Relaxed structures from a DFT study of the aqueous cleavage of the Al-O bond of AlF2(H2O)-OAl(OH)2(H2O) (a cluster model of Al2O3) by acid hydrolysis with H3O⁺; 3 further explicit waters, hydrolysis

They can include metastable forms and fragments. Learned potentials proposed many of the starting structures.

The reactants' complex (2 Al, 2 F, 15 H and 9 O atoms, charge +1, singlet), relaxed in B3LYP-D4 in a continuum of water:
28
pbc="F F F"
O 1.547 1.384 0.413
Al 1.192 0.972 -1.257
O 2.45 0.846 -2.429
O 0.093 2.269 -1.932
O 0.194 -0.495 -1.035
Al -1.001 -1.208 0.286
O -2.173 -1.867 1.758
F -2.421 -0.297 -0.281
F -1.277 -2.635 -0.696
O -2.335 2.105 -1.316
O -0.55 0.263 1.493
O 0.434 -2.145 1.209
O 2.584 -0.758 1.757
H 1.865 2.268 0.643
H 3.216 0.284 -2.25
H -0.925 2.247 -1.687
H 0.192 2.559 -2.854
H -1.856 -2.624 2.277
H -3.095 -2.061 1.522
H -2.416 1.21 -0.894
H -2.592 2.746 -0.634
H 0.195 -1.103 -1.791
H 0.245 0.817 1.226
H -1.28 0.881 1.658
H 0.685 -2.982 0.788
H 1.291 -1.653 1.427
H 2.358 0.076 1.275
H 3.381 -1.1 1.325

The products' complex (2 Al, 2 F, 15 H and 9 O atoms, charge +1, singlet), relaxed in B3LYP-D4 in a continuum of water:
28
pbc="F F F"
O 2.433 2.622 -2.391
Al 1.651 1.459 -1.375
O 2.534 0.658 -0.092
O 0.397 2.505 -0.52
O 0.863 0.101 -2.178
Al 0 -1.993 0.934
O -1.866 -2.23 1.373
F 0.085 -0.732 2.117
F 0.277 -3.657 1.215
O -1.047 1.558 1.377
O -0.478 -1.458 -0.762
O 1.838 -1.707 0.528
O -3.28 -0.072 0.965
H 3.06 2.318 -3.06
H 2.976 1.164 0.603
H -0.106 3.18 -1.006
H -0.187 2.142 0.24
H -2.478 -1.438 1.208
H -2.316 -3.023 1.041
H -1.151 2.192 2.105
H -0.572 0.78 1.756
H 0.457 0.236 -3.046
H -1.416 -1.326 -0.971
H 0.092 -0.816 -1.374
H 2.28 -2.323 -0.077
H 2.154 -0.756 0.293
H -2.581 0.619 1.036
H -3.619 -0.004 0.059
